Relaxed structures from a DFT study of H2O adsorbed on Si(100)-(2×1), with one F on each dimer atom

They can include metastable forms and reference structures, such as a clean host or a free molecule. Learned potentials proposed many of the starting structures, and made any amorphous part.

A slab (F8H18OSi56), relaxed in r2SCAN+rVV10 with the first 32 atoms held:
83
Lattice="10.8715 0 0 0 10.8715 0 0 0 27" pbc="T T F"
H 0.805 0.805 5.004
H 6.24 0.804 5
H 1.912 1.912 5.004
H 7.35 1.914 5
H 3.523 3.523 5.004
H 8.957 3.522 5
H 4.63 4.63 5.004
H 10.068 4.632 5
H 0.804 6.24 5
H 6.241 6.241 5.004
H 7.348 7.348 5.004
H 1.914 7.35 5
H 3.522 8.957 5
H 8.959 8.959 5.004
H 4.632 10.068 5
H 10.066 10.066 5.004
Si 0 0 5.927
Si 5.436 0 5.927
Si 2.718 2.718 5.927
Si 8.154 2.718 5.927
Si 0 5.436 5.927
Si 5.436 5.436 5.927
Si 2.718 8.154 5.927
Si 8.154 8.154 5.927
Si 4.077 1.359 7.286
Si 9.513 1.359 7.286
Si 1.359 4.077 7.286
Si 6.795 4.077 7.286
Si 4.077 6.795 7.286
Si 9.513 6.795 7.286
Si 1.359 9.513 7.286
Si 6.795 9.513 7.286
Si 8.131 0.021 8.642
Si 5.453 2.698 8.643
Si 10.854 2.738 8.643
Si 8.177 5.416 8.642
Si 2.699 5.453 8.643
Si 0.02 8.131 8.643
Si 5.416 8.177 8.643
Si 2.737 10.855 8.643
Si 1.361 1.363 9.934
Si 4.074 4.073 9.934
Si 6.797 6.796 9.924
Si 9.51 9.511 9.924
Si 6.79 1.359 10.07
Si 9.517 4.077 10.07
Si 1.359 6.789 10.069
Si 4.077 9.518 10.069
Si 5.439 5.438 11.247
Si 10.868 10.869 11.247
Si 2.718 2.718 11.274
Si 8.154 8.154 11.255
Si 5.427 0.01 11.471
Si 8.153 2.718 11.454
Si 0.009 5.427 11.471
Si 2.718 8.154 11.45
Si 9.565 1.299 12.716
Si 6.742 4.137 12.717
Si 4.132 6.737 12.71
Si 9.46 6.85 12.724
Si 6.847 9.458 12.724
Si 1.304 9.57 12.71
Si 4.014 1.421 12.757
Si 1.421 4.015 12.757
Si 0.495 2.193 13.935
Si 4.94 3.243 13.936
Si 7.649 5.943 13.92
Si 5.933 7.649 13.918
Si 10.374 8.659 13.918
Si 8.657 10.365 13.92
Si 2.208 0.482 13.953
Si 3.227 4.955 13.953
F 0.022 2.602 15.422
F 5.41 2.836 15.424
F 2.837 5.499 15.411
F 8.03 5.552 15.43
F 5.546 8.031 15.428
F 10.761 8.276 15.427
F 2.599 10.809 15.41
F 8.276 10.756 15.43
O 2.715 2.719 15.909
H 3.436 2.454 16.489
H 1.991 2.991 16.483
